Relaxed structures from a DFT study of interstitial F in amorphous In-Ga-Zn oxide (In:Ga:Zn = 3:2:1)

They can include metastable forms and reference structures, such as a clean host or a free molecule. Learned potentials proposed many of the starting structures, and made any amorphous part.

A periodic cell (FGa24In36O102Zn12, charge -1), relaxed in r2SCAN:
175
Lattice="13.0773 0 0 0 13.0773 0 0 0 13.0773" pbc="T T T"
O 7.299 1.079 0.061
In 3.266 10.799 0.083
In 1.062 3.974 0.275
O 5.382 6.733 0.387
In 10.574 9.39 0.561
O 0.96 10.535 0.608
Ga 11.785 1.267 0.698
O 3.085 12.77 0.728
In 8.961 5.139 0.911
O 12.596 8.239 0.926
In 8.691 12.74 0.872
O 2.904 4.878 1.019
O 3.148 8.795 1.002
O 1.876 2.271 1.312
O 0.047 0.163 1.44
O 7.668 11.024 1.389
O 4.947 1.472 1.508
In 6.794 2.51 1.583
Zn 7.708 8.506 1.551
Ga 1.267 8.766 1.587
O 5.386 4.098 1.781
O 11.339 2.399 2.089
O 0.186 4.619 2.058
O 10.457 5.849 2.134
O 7.868 6.597 2.121
O 10.934 10.888 2.079
In 3.62 2.968 2.246
In 12.381 6.497 2.227
O 8.533 3.554 2.259
In 12.925 11.349 2.323
In 5.932 6.004 2.435
F 3.75 10.864 2.357
Zn 4.286 12.86 2.371
O 1.355 7.075 2.471
O 9.557 8.659 2.456
O 6.066 9.172 2.461
O 9.119 0.561 2.638
Ga 2.677 5.812 2.614
Ga 4.243 8.787 2.659
Zn 1.289 0.888 2.894
Ga 9.675 2.271 2.872
Ga 12.568 3.359 3.135
O 4.162 6.889 3.06
O 0.813 9.676 3.163
Ga 6.783 10.829 3.185
O 5.97 12.503 3.276
O 3.138 0.924 3.542
Ga 10.02 10.101 3.533
In 9.476 6.859 3.746
O 6.715 2.242 3.788
O 2.964 4.33 3.821
O 0.602 2.246 4.009
O 8.545 11.05 4.052
O 0.669 12.283 4.095
O 11.808 7.057 4.224
O 3.569 9.237 4.319
O 6.305 5.167 4.358
Zn 9.234 12.941 4.444
Ga 6.314 0.662 4.594
O 11.679 3.955 4.579
Zn 12.845 8.687 4.614
Zn 2.086 10.527 4.582
O 9.419 2.264 4.681
In 7.829 3.779 4.769
O 11.216 9.793 4.883
O 6.177 10.437 5.041
Zn 1.804 3.343 5.057
O 9.228 5.35 5.191
Ga 3.284 0.467 5.299
O 8.753 8.223 5.379
O 10.903 12.977 5.388
In 4.746 5.741 5.526
Ga 12.732 12.74 5.539
Ga 4.891 9.279 5.599
O 7.677 13.072 5.728
O 4.965 0.987 5.811
In 11.859 5.553 5.831
O 5.731 7.631 5.754
O 2.956 11.844 5.846
In 11.07 2.321 5.905
O 1.062 9.429 5.903
Zn 7.72 10.932 6.037
O 2.953 6.436 6.086
O 2.471 1.804 6.368
O 12.755 1.259 6.546
Ga 7.352 7.898 6.547
In 10.327 8.938 6.601
Zn 2.38 8.118 6.747
O 0.914 3.812 6.751
O 0.267 6.617 6.771
O 8.005 3.33 6.916
O 9.36 10.815 7.138
O 12.693 11.707 7.094
O 4.927 4.33 7.172
Zn 1.751 5.432 7.235
O 3.894 9.452 7.185
O 11.002 3.914 7.25
O 10.799 6.917 7.253
In 7.923 1.162 7.446
In 9.369 5.238 7.385
Ga 0.942 2.139 7.526
In 4.209 2.204 7.517
Ga 0.511 10.131 7.544
O 10.006 1.234 7.641
Ga 3.527 11.374 7.558
In 10.77 12.346 7.643
O 7.758 6.49 7.693
O 7.132 9.37 7.671
O 11.915 9.242 8.021
Zn 6.596 3.692 8.124
Ga 12.56 7.426 8.229
O 6.079 1.668 8.309
O 1.243 8.497 8.405
O 3.661 0.204 8.476
O 5.151 11.282 8.474
O 1.931 11.051 8.578
O 2.388 5.95 8.934
O 7.616 12.677 8.936
O 5.378 7.197 9.01
In 4.337 5.303 9.138
In 5.405 9.29 9.096
In 8.376 10.625 9.115
Ga 5.568 12.985 9.052
O 0.89 1.401 9.224
In 10.352 2.686 9.154
O 3.62 3.249 9.227
Ga 7.029 6.551 9.379
O 9.67 4.766 9.483
O 10.45 11.549 9.593
O 6.477 4.756 9.701
O 9.564 8.965 9.78
O 12.515 6.657 9.919
Zn 11.303 9.784 9.908
In 2.054 12.776 9.878
O 12.145 3.364 10.007
O 8.428 2.434 10.085
In 2.075 9.247 10.149
O 11.044 0.932 10.378
O 6.949 9.859 10.469
Ga 12.707 1.706 10.679
O 5.758 0.272 10.822
In 1.637 5.621 10.774
O 4.067 9.042 10.798
O 13.029 9.542 10.809
Ga 3.312 2.717 10.92
In 11.38 5.098 10.863
O 7.973 6.673 10.919
In 7.74 0.765 10.999
In 8.189 4.352 11.032
O 3.901 5.647 11.261
Ga 9.022 8.11 11.294
O 2.156 11.035 11.348
Ga 10.549 12.438 11.338
O 2.941 0.937 11.354
O 1.801 3.636 11.416
O 0.334 12.859 11.393
O 1.815 7.617 11.651
O 8.635 12.069 11.75
In 12.75 7.681 11.907
Ga 0.223 11.025 11.982
O 4.702 2.797 12.102
O 9.937 4.607 12.248
O 13.047 5.535 12.245
O 10.665 7.814 12.169
In 3.914 7.544 12.264
O 11.382 10.965 12.257
In 7.013 10.635 12.387
In 4.858 0.615 12.647
O 12.887 2.16 12.561
In 5.097 4.715 12.787
O 8.447 9.045 12.839
O 7.241 4.292 12.9
O 5.205 11.478 12.853
O 10.423 0.409 13.011
In 1.534 0.747 12.963

A periodic cell (FGa24In36O102Zn12, charge -1), relaxed in HSE06:
175
Lattice="13.0773 0 0 0 13.0773 0 0 0 13.0773" pbc="T T T"
O 7.292 1.102 0.077
In 3.264 10.808 0.077
In 1.05 3.971 0.268
O 5.367 6.728 0.384
In 10.575 9.396 0.56
O 0.952 10.537 0.605
Ga 11.79 1.263 0.701
O 3.089 12.775 0.706
In 8.966 5.132 0.91
O 12.608 8.219 0.917
In 8.68 12.775 0.871
O 2.878 4.874 1.023
O 3.143 8.809 0.992
O 1.867 2.27 1.293
O 0.051 0.156 1.435
O 7.663 11.069 1.374
O 4.927 1.48 1.515
Zn 7.702 8.472 1.547
In 6.776 2.497 1.61
Ga 1.266 8.76 1.585
O 5.392 4.096 1.753
O 0.128 4.618 2.013
O 11.338 2.388 2.095
O 10.441 5.872 2.132
O 7.848 6.571 2.135
O 10.962 10.844 2.083
In 3.6 2.998 2.191
O 8.535 3.525 2.204
In 12.371 6.501 2.229
F 3.751 10.873 2.341
In 12.935 11.346 2.318
In 5.918 5.98 2.446
O 6.072 9.193 2.433
Zn 4.275 12.868 2.379
O 1.347 7.069 2.473
O 9.544 8.648 2.457
O 9.135 0.558 2.641
Ga 2.678 5.819 2.611
Ga 4.255 8.791 2.639
Zn 1.276 0.889 2.903
Ga 9.671 2.271 2.867
O 4.165 6.899 3.026
Ga 12.554 3.372 3.128
O 0.824 9.68 3.156
Ga 6.788 10.839 3.171
O 5.965 12.505 3.288
Ga 10.02 10.084 3.527
O 3.116 0.891 3.553
In 9.467 6.852 3.748
O 6.752 2.234 3.791
O 2.948 4.319 3.783
O 0.602 2.271 3.986
O 8.554 11.048 4.036
O 0.626 12.284 4.095
O 11.815 7.051 4.222
O 3.597 9.243 4.301
O 6.265 5.127 4.364
Zn 9.236 12.938 4.44
Ga 6.312 0.665 4.599
O 11.7 3.974 4.59
Zn 12.849 8.697 4.601
Zn 2.102 10.512 4.591
O 9.439 2.294 4.673
In 7.818 3.773 4.797
O 11.208 9.776 4.88
Zn 1.813 3.332 5.047
O 6.199 10.418 5.029
O 9.189 5.352 5.184
Ga 3.288 0.46 5.306
O 8.763 8.22 5.392
O 10.879 12.964 5.422
Ga 12.705 12.735 5.544
In 4.778 5.747 5.586
Ga 4.906 9.275 5.59
O 7.678 0 5.726
O 4.963 1.006 5.803
In 11.876 5.566 5.833
O 5.751 7.63 5.76
In 11.065 2.342 5.911
O 1.062 9.427 5.91
O 2.969 11.839 5.855
Zn 7.737 10.933 6.016
O 2.979 6.432 6.108
O 2.482 1.789 6.382
O 12.748 1.272 6.516
Ga 7.364 7.907 6.561
In 10.336 8.939 6.597
O 0.948 3.8 6.755
O 0.271 6.606 6.794
Zn 2.388 8.121 6.761
O 8 3.315 6.922
O 9.358 10.801 7.142
O 12.676 11.71 7.102
O 11 3.927 7.239
O 4.933 4.328 7.199
Zn 1.76 5.429 7.25
O 10.803 6.919 7.231
O 3.905 9.453 7.168
In 7.92 1.148 7.445
In 9.38 5.242 7.376
Ga 0.939 2.125 7.512
In 4.206 2.188 7.537
Ga 0.51 10.136 7.546
Ga 3.523 11.357 7.566
In 10.753 12.339 7.642
O 9.997 1.232 7.655
O 7.777 6.491 7.691
O 7.127 9.363 7.694
O 11.916 9.239 8.018
Zn 6.595 3.667 8.145
Ga 12.56 7.432 8.233
O 6.081 1.653 8.299
O 1.245 8.507 8.417
O 3.671 0.2 8.487
O 5.12 11.265 8.52
O 1.925 11.06 8.578
O 7.597 12.67 8.931
O 2.398 5.92 8.956
O 5.391 7.194 9.01
In 5.415 9.284 9.121
In 8.368 10.625 9.115
Ga 5.569 12.972 9.067
O 0.883 1.387 9.21
In 10.338 2.67 9.165
O 3.664 3.244 9.249
In 4.351 5.302 9.152
Ga 7.041 6.55 9.369
O 9.68 4.748 9.468
O 10.432 11.556 9.587
O 6.496 4.762 9.705
O 9.554 8.986 9.793
O 12.471 6.678 9.919
Zn 11.297 9.796 9.91
In 2.059 12.777 9.879
O 12.127 3.338 10.002
O 8.438 2.44 10.124
In 2.066 9.243 10.162
O 11.042 0.922 10.389
O 6.948 9.885 10.483
Ga 12.704 1.686 10.672
O 5.75 0.312 10.828
In 11.398 5.082 10.837
In 1.673 5.62 10.799
O 4.054 9.012 10.786
O 13.027 9.536 10.822
Ga 3.317 2.72 10.934
O 7.992 6.691 10.897
In 7.719 0.789 11.018
In 8.217 4.38 11.024
O 3.922 5.649 11.266
Ga 9.022 8.127 11.302
O 2.16 11.023 11.348
Ga 10.533 12.439 11.342
O 2.933 0.943 11.352
O 1.812 3.643 11.425
O 0.353 12.851 11.39
O 1.816 7.608 11.653
O 8.62 12.105 11.754
In 12.745 7.67 11.901
Ga 0.22 11.023 11.982
O 4.688 2.804 12.132
O 9.95 4.67 12.235
O 13.058 5.529 12.207
O 10.67 7.861 12.173
O 11.377 10.972 12.247
In 3.914 7.541 12.264
In 7.017 10.653 12.397
O 12.885 2.144 12.552
In 4.842 0.617 12.653
In 5.145 4.723 12.762
O 8.436 9.054 12.847
O 5.198 11.48 12.828
O 7.261 4.338 12.868
O 10.424 0.403 13.025
In 1.532 0.745 12.96
